Relaxed structures from a DFT study of these cases:
- bis(ethylcyclopentadienyl)ruthenium adsorbed on a full inhibitor layer of 3-hexyne (bound by hexyne → C6H9* + ½ H2; 3.4 per nm²), less one molecule per cell, on bare W(110)
- the reaction Ru(EtCp)2 → Ru(EtCp)* + EtCp* (Ru(EtCp)2 = bis(ethylcyclopentadienyl)ruthenium) at a full inhibitor layer of 3-hexyne (bound by hexyne → C6H9* + ½ H2; 3.4 per nm²) on bare W(110)
- the reaction Ru(EtCp)2 → C14H17Ru* + H* (by C-H scission; Ru(EtCp)2 = bis(ethylcyclopentadienyl)ruthenium) at a full inhibitor layer of 3-hexyne (bound by hexyne → C6H9* + ½ H2; 3.4 per nm²), less one molecule per cell, on bare W(110)
- bis(ethylcyclopentadienyl)ruthenium adsorbed on a full inhibitor layer of 3-hexyne (bound by hexyne → C6H9* + ½ H2; 3.4 per nm²) on bare W(110)
- the reaction Ru(EtCp)2 → C14H17Ru* + H* (by C-H scission; Ru(EtCp)2 = bis(ethylcyclopentadienyl)ruthenium) at a full inhibitor layer of 3-hexyne (bound by hexyne → C6H9* + ½ H2; 3.4 per nm²) on bare W(110)

They can include metastable forms and reference structures, such as a clean host or a free molecule. Learned potentials proposed many of the starting structures, and made any amorphous part.

A slab (C44H63RuW84), relaxed in r2SCAN+rVV10 with the first 42 atoms held:
192
Lattice="12.9382 0 0 -5.9863 11.47 0 0 0 32.5" pbc="T T F"
W 3.862 0.273 6
W 11.586 0.819 6
W 6.373 1.365 6
W 1.159 1.912 6
W 8.883 2.458 6
W 3.669 3.004 6
W -1.545 3.55 6
W 6.179 4.096 6
W 0.965 4.643 6
W 8.69 5.189 6
W 3.476 5.735 6
W -1.738 6.281 6
W 5.986 6.827 6
W 0.772 7.374 6
W 8.497 7.92 6
W 3.283 8.466 6
W -1.931 9.012 6
W 5.793 9.558 6
W 0.579 10.104 6
W -4.635 10.651 6
W 3.09 11.197 6
W 0 0 8.235
W 7.724 0.546 8.235
W 2.51 1.092 8.235
W 10.235 1.639 8.235
W 5.021 2.185 8.235
W -0.193 2.731 8.235
W 7.531 3.277 8.235
W 2.317 3.823 8.235
W 10.042 4.37 8.235
W 4.828 4.916 8.235
W -0.386 5.462 8.235
W 7.338 6.008 8.235
W 2.124 6.554 8.235
W -3.09 7.101 8.235
W 4.635 7.647 8.235
W -0.579 8.193 8.235
W 7.145 8.739 8.235
W 1.931 9.285 8.235
W -3.283 9.832 8.235
W 4.441 10.378 8.235
W -0.772 10.924 8.235
W 3.677 3.03 10.436
W -4.637 10.638 10.433
W 3.85 0.285 10.468
W 11.564 0.795 10.483
W 6.366 1.366 10.454
W 1.163 1.913 10.471
W 8.887 2.453 10.458
W -1.531 3.543 10.469
W 6.177 4.091 10.474
W 0.972 4.657 10.486
W 8.696 5.184 10.479
W 3.472 5.749 10.456
W -1.745 6.28 10.494
W 5.993 6.829 10.485
W 0.77 7.377 10.478
W 8.524 7.917 10.457
W 3.298 8.474 10.517
W -1.93 9.008 10.502
W 5.807 9.561 10.462
W 0.575 10.097 10.474
W 3.065 11.191 10.478
W 7.737 0.558 12.649
W 2.521 1.094 12.594
W 10.211 1.682 12.636
W 7.502 3.301 12.65
W 7.332 6.024 12.638
W 7.124 8.735 12.627
W -3.296 9.819 12.648
W 0.067 0.035 12.684
W 4.97 2.189 12.701
W -0.16 2.722 12.658
W 2.343 3.828 12.651
W 10.034 4.397 12.71
W 4.823 4.966 12.651
W -0.36 5.449 12.664
W 2.155 6.589 12.745
W 4.642 7.682 12.7
W -0.589 8.182 12.7
W -0.767 10.991 12.707
W -3.081 7.064 12.765
W 1.868 9.287 12.766
W 4.452 10.398 12.764
H 11.024 2.986 13.73
C 5.815 3.554 14.127
C -1.583 9.6 14.081
C 6.176 10.19 14.129
C 0.706 3.918 14.242
C 1.269 5.226 14.187
C 2.804 10.632 14.187
C 9.412 0.452 14.254
C 6.556 4.762 14.261
C -2.373 8.434 14.316
C 5.566 8.903 14.282
H 9.272 4.401 14.75
C 9.951 5.287 14.721
C 5.106 2.568 14.905
H 9.236 6.09 14.931
C -0.945 10.607 14.899
C 6.773 11.242 14.923
C 1.796 6.331 14.961
H 3.002 8.761 15.107
C 2.324 9.605 15.065
H 0.009 10.258 15.244
H 12.041 0.482 15.324
H 3.451 3.863 15.292
H 1.021 7.032 15.264
H 3.422 0.411 15.449
H 5.747 1.825 15.361
H 1.148 2.186 15.371
H -4.272 10.368 15.357
H 8.121 2.597 15.494
H -0.489 2.672 15.538
C 0.532 3.075 15.513
H 3.789 5.793 15.523
C 9.612 1.041 15.648
H 10.435 1.76 15.643
H -1.342 4.294 15.611
H 7.23 6.291 15.601
H 3.138 2.2 15.73
C 3.905 2.968 15.719
C 6.986 5.228 15.651
H 5.266 7.302 15.697
C 5.682 8.309 15.689
C -1.969 5.143 15.845
C -2.639 8.222 15.809
H 6.763 8.185 15.829
H 7.934 4.737 15.869
H -1.306 6.005 15.861
C -5.05 10.925 15.877
C -1.752 11.342 15.927
C 2.904 6.243 15.968
H -3.241 7.337 15.964
H 7.495 1.076 16.103
C 8.354 1.746 16.139
H -0.524 7.828 16.094
H -3.267 9.046 16.151
H 9.888 0.239 16.34
H 1.39 0.362 16.282
H 3.175 7.243 16.305
C 1.732 9.843 16.439
H 4.838 0.585 16.487
H 1.06 10.692 16.524
C -1.384 8.162 16.68
H -5.386 10.324 16.733
H -2.205 10.672 16.666
H 4.154 3.183 16.765
H 5.087 5.299 16.764
H 1.202 8.959 16.798
H 5.352 10.165 16.775
C 0.866 3.698 16.859
C 6.111 4.957 16.869
H 2.639 5.673 16.865
C 5.146 9.1 16.874
H 1.935 3.866 16.955
H 0.347 4.641 17.026
H 4.075 8.974 16.996
H 6.096 3.891 17.098
H -1.12 9.13 17.1
H 8.473 2.111 17.161
C 10.357 4.868 17.203
H 2.538 10.038 17.156
H -1.524 7.46 17.501
H 11.168 2.824 17.62
H 0.565 3.013 17.655
H 6.552 5.469 17.727
H 9.057 6.638 17.712
H 5.622 8.748 17.794
C 10.522 3.636 17.921
C 9.417 5.651 17.961
H 0.673 6.553 18.45
C 9.681 3.644 19.076
C 8.99 4.894 19.097
Ru -1.818 5.252 19.256
C 0.11 6.264 19.326
H -1.163 8.062 19.714
H 9.585 2.849 19.8
H 0.851 4.193 19.756
H 8.272 5.212 19.839
C 0.204 5.016 20.017
C -0.863 7.066 20
H -3.859 7.496 20.709
C -0.712 5.054 21.113
C -1.379 6.323 21.11
H -2.804 8.77 21.32
C -3.335 7.858 21.597
H -0.885 4.259 21.824
C -2.377 6.795 22.121
H -4.075 8.124 22.353
H -2.94 5.931 22.487
H -1.835 7.194 22.988

A slab (C38H54RuW84), relaxed in r2SCAN+rVV10 with the first 42 atoms held:
177
Lattice="12.9382 0 0 -5.9863 11.47 0 0 0 30" pbc="T T F"
W 3.862 0.273 6
W 11.586 0.819 6
W 6.373 1.365 6
W 1.159 1.912 6
W 8.883 2.458 6
W 3.669 3.004 6
W -1.545 3.55 6
W 6.179 4.096 6
W 0.965 4.643 6
W 8.69 5.189 6
W 3.476 5.735 6
W -1.738 6.281 6
W 5.986 6.827 6
W 0.772 7.374 6
W 8.497 7.92 6
W 3.283 8.466 6
W -1.931 9.012 6
W 5.793 9.558 6
W 0.579 10.104 6
W -4.635 10.651 6
W 3.09 11.197 6
W 0 0 8.235
W 7.724 0.546 8.235
W 2.51 1.092 8.235
W 10.235 1.639 8.235
W 5.021 2.185 8.235
W -0.193 2.731 8.235
W 7.531 3.277 8.235
W 2.317 3.823 8.235
W 10.042 4.37 8.235
W 4.828 4.916 8.235
W -0.386 5.462 8.235
W 7.338 6.008 8.235
W 2.124 6.554 8.235
W -3.09 7.101 8.235
W 4.635 7.647 8.235
W -0.579 8.193 8.235
W 7.145 8.739 8.235
W 1.931 9.285 8.235
W -3.283 9.832 8.235
W 4.441 10.378 8.235
W -0.772 10.924 8.235
W 6.369 1.379 10.441
W -1.744 6.283 10.448
W 8.507 7.904 10.446
W 3.864 0.289 10.477
W 11.566 0.798 10.49
W 1.16 1.911 10.488
W 8.889 2.438 10.458
W 3.669 3.024 10.454
W -1.539 3.555 10.478
W 6.172 4.09 10.49
W 0.974 4.654 10.491
W 8.686 5.173 10.475
W 3.471 5.738 10.47
W 5.99 6.823 10.498
W 0.762 7.379 10.489
W 3.305 8.469 10.509
W -1.933 9.014 10.47
W 5.807 9.56 10.475
W 0.569 10.118 10.459
W -4.629 10.634 10.461
W 3.077 11.185 10.475
W 7.715 0.528 12.62
W 2.52 1.081 12.634
W 10.027 4.38 12.613
W -3.083 7.083 12.595
W -0.591 8.199 12.628
W 7.145 8.734 12.642
W -3.285 9.834 12.608
W -0.772 10.902 12.618
W 0.053 0.039 12.72
W 10.208 1.674 12.662
W 5.007 2.144 12.701
W -0.209 2.738 12.672
W 7.545 3.274 12.656
W 2.317 3.814 12.676
W 4.839 4.92 12.682
W -0.429 5.48 12.675
W 7.364 5.988 12.681
W 4.661 7.658 12.704
W 1.869 9.267 12.74
W 2.171 6.573 12.761
W 4.45 10.377 12.774
C 9.387 0.398 14.226
C 5.804 3.482 14.169
C 0.567 3.999 14.216
C 6.617 4.655 14.239
C 1.223 5.26 14.15
C 6.227 10.158 14.161
C 2.67 10.647 14.173
C 5.53 8.922 14.273
C 5.234 2.379 14.933
C 1.994 9.625 14.944
C 6.904 11.172 14.942
C 1.831 6.252 15.003
H 3.244 3.122 15.342
H -4.231 10.033 15.281
H 0.163 10.713 15.307
H 12.228 0.405 15.441
H 5.976 1.709 15.361
H 10.475 1.871 15.351
H -0.188 2.387 15.426
H 7.558 6.208 15.398
H 1.137 7.009 15.367
H 2.633 8.861 15.379
C 9.749 1.066 15.544
C 7.237 5.165 15.538
H 8.039 2.373 15.634
C 0.16 3.418 15.565
H 3.711 5.356 15.563
H 4.727 7.412 15.56
C 5.395 8.273 15.644
H -1.827 4.265 15.659
H 8.175 4.613 15.669
H -1.842 7.288 15.668
C 4.021 2.521 15.821
C 0.79 9.951 15.79
C -4.837 10.799 15.779
H 6.382 7.858 15.882
H 1.791 0.194 15.966
H 3.597 1.532 16.019
C 2.845 5.827 16.033
H 0.174 9.064 15.957
H 10.263 0.335 16.176
H 1.057 3.34 16.192
C 8.557 1.659 16.279
C -0.913 4.241 16.265
H -0.596 5.274 16.414
H 7.843 0.887 16.568
H 3.185 6.681 16.624
C -2.357 7.625 16.559
H 3.993 9.638 16.611
H -1.909 9.817 16.605
H 2.433 5.096 16.742
H 5.43 5.53 16.7
H 4.255 2.984 16.789
C 6.395 5.036 16.799
C 4.958 9.168 16.799
H 1.068 10.337 16.781
H -5.128 10.385 16.754
H 6.216 3.986 17.033
H 5.689 9.957 16.981
C -2.391 8.962 17.057
H 8.882 2.183 17.181
H -1.157 3.818 17.243
H 9.629 5.753 17.32
C -3.146 6.814 17.43
H 6.921 5.49 17.641
H 4.872 8.574 17.712
H 0.885 6.048 18.009
C -3.201 8.974 18.231
H 1.24 8.689 18.318
C -3.675 7.643 18.474
Ru -1.497 7.671 18.576
C 0.435 6.658 18.775
H -3.432 9.839 18.837
H -0.715 10.904 18.825
C 0.625 8.061 18.944
H 7.294 7.307 19.182
H 1.011 10.931 19.189
H 8.482 5.08 19.326
C 8.321 7.237 19.563
C 0.015 10.983 19.634
C -0.443 6.205 19.804
H -0.775 5.189 19.953
H 5.901 0.495 20.099
C 8.564 5.836 20.11
C -0.14 8.493 20.075
H 8.391 7.968 20.374
H 9.566 5.762 20.534
C -0.795 7.334 20.606
C -0.193 9.872 20.655
H 7.836 5.588 20.884
H -1.157 10.002 21.155
H 0.57 9.954 21.44
H -1.438 7.325 21.473

A slab (C38H54RuW84), relaxed in r2SCAN+rVV10 with the first 42 atoms held:
177
Lattice="12.9382 0 0 -5.9863 11.47 0 0 0 30" pbc="T T F"
W 3.862 0.273 6
W 11.586 0.819 6
W 6.373 1.365 6
W 1.159 1.912 6
W 8.883 2.458 6
W 3.669 3.004 6
W -1.545 3.55 6
W 6.179 4.096 6
W 0.965 4.643 6
W 8.69 5.189 6
W 3.476 5.735 6
W -1.738 6.281 6
W 5.986 6.827 6
W 0.772 7.374 6
W 8.497 7.92 6
W 3.283 8.466 6
W -1.931 9.012 6
W 5.793 9.558 6
W 0.579 10.104 6
W -4.635 10.651 6
W 3.09 11.197 6
W 0 0 8.235
W 7.724 0.546 8.235
W 2.51 1.092 8.235
W 10.235 1.639 8.235
W 5.021 2.185 8.235
W -0.193 2.731 8.235
W 7.531 3.277 8.235
W 2.317 3.823 8.235
W 10.042 4.37 8.235
W 4.828 4.916 8.235
W -0.386 5.462 8.235
W 7.338 6.008 8.235
W 2.124 6.554 8.235
W -3.09 7.101 8.235
W 4.635 7.647 8.235
W -0.579 8.193 8.235
W 7.145 8.739 8.235
W 1.931 9.285 8.235
W -3.283 9.832 8.235
W 4.441 10.378 8.235
W -0.772 10.924 8.235
W 6.369 1.379 10.441
W -1.744 6.283 10.448
W 8.507 7.904 10.446
W 3.865 0.289 10.478
W 11.566 0.799 10.49
W 1.16 1.911 10.488
W 8.889 2.438 10.458
W 3.669 3.024 10.454
W -1.538 3.555 10.478
W 6.172 4.09 10.489
W 0.974 4.654 10.492
W 8.686 5.173 10.475
W 3.472 5.738 10.47
W 5.989 6.823 10.497
W 0.762 7.378 10.489
W 3.305 8.469 10.508
W -1.932 9.014 10.469
W 5.807 9.56 10.475
W 0.569 10.118 10.459
W -4.629 10.634 10.461
W 3.077 11.185 10.475
W 7.715 0.529 12.619
W 2.52 1.081 12.635
W 10.027 4.38 12.613
W -3.083 7.082 12.594
W -0.591 8.198 12.628
W 7.145 8.735 12.642
W -3.284 9.834 12.607
W -0.772 10.902 12.619
W 0.053 0.039 12.721
W 10.208 1.673 12.662
W 5.007 2.144 12.701
W -0.208 2.738 12.672
W 7.546 3.276 12.657
W 2.318 3.814 12.675
W 4.84 4.921 12.682
W -0.429 5.479 12.677
W 7.364 5.989 12.68
W 4.66 7.658 12.706
W 1.869 9.267 12.738
W 2.171 6.573 12.76
W 4.449 10.377 12.776
C 9.387 0.399 14.228
C 5.805 3.483 14.17
C 0.57 3.998 14.215
C 6.617 4.656 14.24
C 1.226 5.259 14.151
C 6.224 10.158 14.16
C 2.665 10.65 14.171
C 5.532 8.919 14.275
C 5.233 2.38 14.932
C 1.985 9.63 14.941
C 6.902 11.171 14.942
C 1.831 6.255 15.002
H 3.25 3.138 15.342
H -4.24 10.024 15.284
H 0.151 10.718 15.287
H 12.226 0.405 15.44
H 5.973 1.709 15.362
H 10.479 1.857 15.371
H -0.193 2.384 15.414
H 7.554 6.21 15.404
H 1.134 7.01 15.363
H 2.62 8.865 15.38
C 7.238 5.164 15.54
C 9.744 1.057 15.552
H 8.05 2.386 15.639
C 0.168 3.409 15.562
H 3.711 5.362 15.566
H 4.781 7.388 15.573
C 5.42 8.271 15.65
H -1.807 4.278 15.678
H 8.179 4.617 15.666
H -1.833 7.232 15.677
C 4.019 2.526 15.819
C 0.775 9.957 15.777
C -4.843 10.793 15.782
H 6.421 7.892 15.886
H 0.158 9.07 15.942
H 1.791 0.185 15.969
H 3.585 1.54 16.009
C 2.846 5.838 16.033
H 10.244 0.316 16.184
H 1.07 3.314 16.179
C 8.55 1.655 16.28
C -0.89 4.236 16.278
H -0.558 5.264 16.436
H 7.821 0.888 16.546
H 3.189 6.697 16.615
C -2.357 7.575 16.561
H 3.967 9.573 16.633
H -1.943 9.776 16.574
H 2.434 5.114 16.75
H 5.439 5.525 16.716
H 4.255 2.98 16.791
C 6.402 5.026 16.803
C 4.959 9.157 16.804
H 1.044 10.347 16.768
H -5.137 10.381 16.756
H 6.219 3.974 17.027
C -2.414 8.921 17.037
H 5.651 9.985 16.961
H 8.868 2.161 17.195
H -1.133 3.807 17.254
H 9.666 5.697 17.358
C -3.133 6.764 17.446
H 6.936 5.467 17.648
H 4.924 8.57 17.725
H 0.893 6.067 18.039
C -3.226 8.937 18.211
H 1.218 8.719 18.283
C -3.679 7.602 18.474
Ru -1.502 7.672 18.572
C 0.438 6.689 18.793
H -3.466 9.807 18.808
H -0.824 10.921 18.76
C 0.612 8.1 18.927
H 0.911 10.994 19.07
H 7.295 7.251 19.191
H 8.501 5.039 19.358
C -0.072 11.036 19.544
C 8.324 7.197 19.571
C -0.437 6.253 19.834
H 5.807 0.556 19.99
H -0.762 5.237 20.004
C -0.157 8.552 20.048
C 8.583 5.804 20.132
H 8.388 7.937 20.374
H 9.59 5.744 20.548
C -0.801 7.398 20.607
C -0.225 9.944 20.596
H 7.865 5.559 20.916
H -1.176 10.064 21.122
H 0.559 10.061 21.355
H -1.453 7.406 21.469

A slab (C38H54RuW84), relaxed in r2SCAN+rVV10 with the first 42 atoms held:
177
Lattice="12.9382 0 0 -5.9863 11.47 0 0 0 30" pbc="T T F"
W 3.862 0.273 6
W 11.586 0.819 6
W 6.373 1.365 6
W 1.159 1.912 6
W 8.883 2.458 6
W 3.669 3.004 6
W -1.545 3.55 6
W 6.179 4.096 6
W 0.965 4.643 6
W 8.69 5.189 6
W 3.476 5.735 6
W -1.738 6.281 6
W 5.986 6.827 6
W 0.772 7.374 6
W 8.497 7.92 6
W 3.283 8.466 6
W -1.931 9.012 6
W 5.793 9.558 6
W 0.579 10.104 6
W -4.635 10.651 6
W 3.09 11.197 6
W 0 0 8.235
W 7.724 0.546 8.235
W 2.51 1.092 8.235
W 10.235 1.639 8.235
W 5.021 2.185 8.235
W -0.193 2.731 8.235
W 7.531 3.277 8.235
W 2.317 3.823 8.235
W 10.042 4.37 8.235
W 4.828 4.916 8.235
W -0.386 5.462 8.235
W 7.338 6.008 8.235
W 2.124 6.554 8.235
W -3.09 7.101 8.235
W 4.635 7.647 8.235
W -0.579 8.193 8.235
W 7.145 8.739 8.235
W 1.931 9.285 8.235
W -3.283 9.832 8.235
W 4.441 10.378 8.235
W -0.772 10.924 8.235
W 6.373 1.38 10.445
W 3.674 3.022 10.443
W 8.508 7.905 10.449
W 3.864 0.289 10.467
W 11.565 0.796 10.483
W 1.16 1.913 10.478
W 8.883 2.433 10.454
W -1.537 3.558 10.477
W 6.171 4.091 10.486
W 0.973 4.655 10.488
W 8.69 5.185 10.484
W 3.473 5.737 10.465
W -1.74 6.289 10.464
W 5.99 6.827 10.499
W 0.756 7.366 10.504
W 3.3 8.466 10.514
W -1.939 9.006 10.476
W 5.804 9.558 10.468
W 0.566 10.117 10.458
W -4.628 10.632 10.459
W 3.072 11.182 10.477
W 7.713 0.518 12.627
W 2.514 1.083 12.622
W 10.003 4.329 12.596
W -0.606 8.253 12.646
W -3.271 9.874 12.6
W -0.779 10.91 12.62
W 0.039 0.055 12.704
W 10.204 1.662 12.652
W 5.001 2.14 12.695
W -0.222 2.745 12.661
W 7.541 3.265 12.664
W 2.313 3.813 12.65
W 4.834 4.913 12.679
W -0.46 5.464 12.734
W 7.343 5.963 12.672
W 2.177 6.562 12.748
W -3.081 7.052 12.725
W 4.664 7.654 12.713
W 7.132 8.739 12.65
W 1.858 9.256 12.753
W 4.461 10.361 12.771
H -4.137 8.572 13.68
C 1.307 5.192 14.135
C 9.394 0.4 14.223
C 5.791 3.469 14.167
C 0.606 3.951 14.226
C 6.202 10.168 14.151
C 2.718 10.626 14.158
C 6.593 4.649 14.254
C 5.542 8.908 14.299
C -1.404 6.998 14.432
H -0.762 6.13 14.725
H 9.302 6.839 14.71
H -0.806 7.882 14.785
C 5.221 2.36 14.925
C 6.831 11.224 14.918
C 1.867 6.228 14.974
C 2.103 9.59 14.957
H 5.964 1.689 15.35
H 3.251 3.135 15.341
C -2.657 6.849 15.306
H 1.146 6.959 15.343
H 2.78 8.82 15.312
H -4.239 10.242 15.343
H 12.107 0.438 15.373
H 10.529 1.785 15.41
H 0.089 2.26 15.433
H 3.759 5.378 15.535
H 7.318 6.226 15.524
H 0.324 10.666 15.53
C 9.735 1.04 15.562
H 8.124 2.469 15.556
C 0.308 3.322 15.583
C 7.161 5.142 15.586
H -1.755 3.931 15.727
H 8.164 4.708 15.677
H -2.675 5.837 15.715
H 5 7.347 15.675
C 5.527 8.303 15.702
C 4.002 2.494 15.806
C -4.928 10.95 15.806
H 6.574 8.059 15.921
H -1.626 9.625 15.911
C 1.022 9.929 15.945
H 1.62 0.397 16.011
H 3.549 1.509 15.956
C 2.907 5.875 16.003
H 10.151 0.271 16.221
C 8.556 1.728 16.233
H 1.22 3.356 16.191
H 0.452 9.045 16.238
C -0.844 3.97 16.335
C -2.858 7.825 16.418
H 7.774 1.016 16.495
H 3.265 6.77 16.519
H -0.638 5.015 16.577
C -2.306 9.134 16.588
H 3.966 9.452 16.719
H 4.234 2.91 16.796
C 6.366 4.812 16.842
H 2.518 5.198 16.777
H 5.353 5.21 16.803
C 5.009 9.165 16.849
H -5.228 10.526 16.773
H 5.599 10.076 16.948
H 1.441 10.354 16.869
H 6.301 3.733 16.982
H 8.877 2.239 17.145
H -1.04 3.439 17.27
C -3.763 7.6 17.509
H 0.722 6.549 17.556
H 6.858 5.236 17.722
H 8.597 6.7 17.666
H 5.092 8.609 17.787
C -2.858 9.705 17.773
H -2.644 10.692 18.155
Ru -1.765 7.916 18.329
C -3.769 8.761 18.337
C 0.167 6.884 18.419
H 0.934 8.965 18.723
H -1.12 5.124 18.94
C 0.285 8.163 19.04
C -0.803 6.133 19.151
H -4.363 8.901 19.228
C -1.288 6.938 20.23
C -0.608 8.196 20.154
H -2.997 5.832 20.811
H -0.755 9.035 20.817
C -2.255 6.486 21.279
H -3.467 8.279 21.323
H -1.715 5.862 22.002
C -2.951 7.619 22.022
H -2.237 8.222 22.585
H -3.683 7.227 22.729

A slab (C38H54RuW84), relaxed in r2SCAN+rVV10 with the first 42 atoms held:
177
Lattice="12.9382 0 0 -5.9863 11.47 0 0 0 30" pbc="T T F"
W 3.862 0.273 6
W 11.586 0.819 6
W 6.373 1.365 6
W 1.159 1.912 6
W 8.883 2.458 6
W 3.669 3.004 6
W -1.545 3.55 6
W 6.179 4.096 6
W 0.965 4.643 6
W 8.69 5.189 6
W 3.476 5.735 6
W -1.738 6.281 6
W 5.986 6.827 6
W 0.772 7.374 6
W 8.497 7.92 6
W 3.283 8.466 6
W -1.931 9.012 6
W 5.793 9.558 6
W 0.579 10.104 6
W -4.635 10.651 6
W 3.09 11.197 6
W 0 0 8.235
W 7.724 0.546 8.235
W 2.51 1.092 8.235
W 10.235 1.639 8.235
W 5.021 2.185 8.235
W -0.193 2.731 8.235
W 7.531 3.277 8.235
W 2.317 3.823 8.235
W 10.042 4.37 8.235
W 4.828 4.916 8.235
W -0.386 5.462 8.235
W 7.338 6.008 8.235
W 2.124 6.554 8.235
W -3.09 7.101 8.235
W 4.635 7.647 8.235
W -0.579 8.193 8.235
W 7.145 8.739 8.235
W 1.931 9.285 8.235
W -3.283 9.832 8.235
W 4.441 10.378 8.235
W -0.772 10.924 8.235
W 6.373 1.38 10.444
W 3.673 3.021 10.444
W 8.507 7.905 10.448
W 3.865 0.289 10.468
W 11.565 0.796 10.484
W 1.159 1.913 10.479
W 8.883 2.433 10.454
W -1.536 3.558 10.477
W 6.171 4.091 10.486
W 0.973 4.655 10.488
W 8.69 5.184 10.483
W 3.473 5.737 10.465
W -1.74 6.288 10.463
W 5.99 6.827 10.499
W 0.756 7.365 10.503
W 3.3 8.465 10.513
W -1.939 9.006 10.476
W 5.804 9.559 10.469
W 0.566 10.117 10.457
W -4.629 10.633 10.46
W 3.073 11.181 10.476
W 7.714 0.521 12.623
W 2.513 1.084 12.625
W 10.004 4.328 12.595
W -0.606 8.252 12.644
W 7.131 8.738 12.649
W -3.271 9.874 12.599
W -0.78 10.91 12.619
W 0.04 0.054 12.709
W 10.206 1.661 12.653
W 5.001 2.14 12.696
W -0.223 2.745 12.664
W 7.54 3.265 12.665
W 2.31 3.814 12.654
W 4.833 4.914 12.679
W -0.458 5.463 12.732
W 7.343 5.963 12.672
W 2.173 6.564 12.749
W -3.082 7.051 12.72
W 4.662 7.654 12.715
W 1.857 9.256 12.748
W 4.461 10.36 12.774
H -4.137 8.571 13.678
C 1.311 5.188 14.139
C 9.393 0.399 14.223
C 5.788 3.472 14.168
C 0.596 3.954 14.238
C 6.201 10.167 14.154
C 2.71 10.629 14.152
C 6.592 4.65 14.255
C 5.547 8.901 14.302
C -1.4 6.988 14.424
H -0.751 6.127 14.723
H 9.303 6.854 14.708
H -0.812 7.877 14.783
C 5.218 2.363 14.926
C 6.845 11.209 14.928
C 1.868 6.229 14.975
C 2.067 9.612 14.95
H 3.25 3.145 15.348
C -2.653 6.823 15.295
H 2.722 8.838 15.338
H -4.22 10.223 15.328
H 12.131 0.43 15.389
H 5.962 1.694 15.352
H 10.55 1.74 15.436
H 1.144 6.948 15.36
H 0.29 10.732 15.436
H 0.175 2.264 15.484
H 3.786 5.412 15.496
H 7.309 6.227 15.531
C 9.733 1.019 15.571
H 8.157 2.49 15.559
C 0.301 3.345 15.608
C 7.157 5.143 15.589
H -1.81 3.8 15.664
H 8.162 4.714 15.678
H -2.682 5.797 15.665
H 5.069 7.323 15.684
C 5.557 8.3 15.707
C 3.998 2.497 15.807
C -4.918 10.907 15.815
H 3.54 1.513 15.949
H 6.614 8.099 15.927
H -1.722 9.63 15.917
C 0.956 9.988 15.89
C 2.936 5.894 15.983
H 1.621 0.349 16.059
H 10.117 0.232 16.227
C 8.567 1.735 16.236
H 1.183 3.475 16.245
H 0.356 9.12 16.17
C -0.929 3.913 16.305
C -2.829 7.756 16.445
H 7.765 1.043 16.492
H -0.817 4.972 16.542
H 3.287 6.796 16.489
C -2.329 9.083 16.623
H 3.946 9.371 16.73
H 4.233 2.904 16.8
C 6.364 4.803 16.844
H 2.579 5.209 16.766
H 5.344 5.181 16.8
H -5.22 10.441 16.762
H 1.342 10.418 16.826
C 5.005 9.144 16.851
H 5.543 10.089 16.932
H 6.318 3.723 16.988
H 8.894 2.234 17.152
H -1.12 3.382 17.242
H 0.618 6.085 17.537
C -3.659 7.456 17.575
H 6.845 5.241 17.722
H 8.753 6.526 17.733
H 5.13 8.605 17.794
C -2.847 9.596 17.849
H 1.207 8.6 18.229
H -2.672 10.585 18.244
Ru -1.639 7.845 18.298
C 0.188 6.621 18.368
C -3.674 8.593 18.437
C 0.508 7.958 18.741
H -0.297 10.897 18.962
H -1.195 5.13 19.306
C -0.761 6.118 19.307
H -4.216 8.678 19.366
H 1.35 10.625 19.526
C -0.237 8.299 19.913
C 0.319 10.768 19.854
C -1.021 7.15 20.258
H 6.269 0.219 20.437
C -0.168 9.582 20.68
H -1.692 7.082 21.102
H -1.156 9.796 21.096
H 0.499 9.441 21.539
